Relaxed crystal structures

AgZn2AlTe4 (I-4), relaxed in r2SCAN:
{"group": "I-4", "cell": {"a": 6.186, "c": 12.38}, "sites": [["Ag", "2a", 0, 0, 0], ["Zn", "2b", 0, 0, 0.5], ["Zn", "2c", 0, 0.5, 0.25], ["Al", "2d", 0, 0.5, 0.75], ["Te", "8g", 0.2436, 0.2398, 0.3718]]}
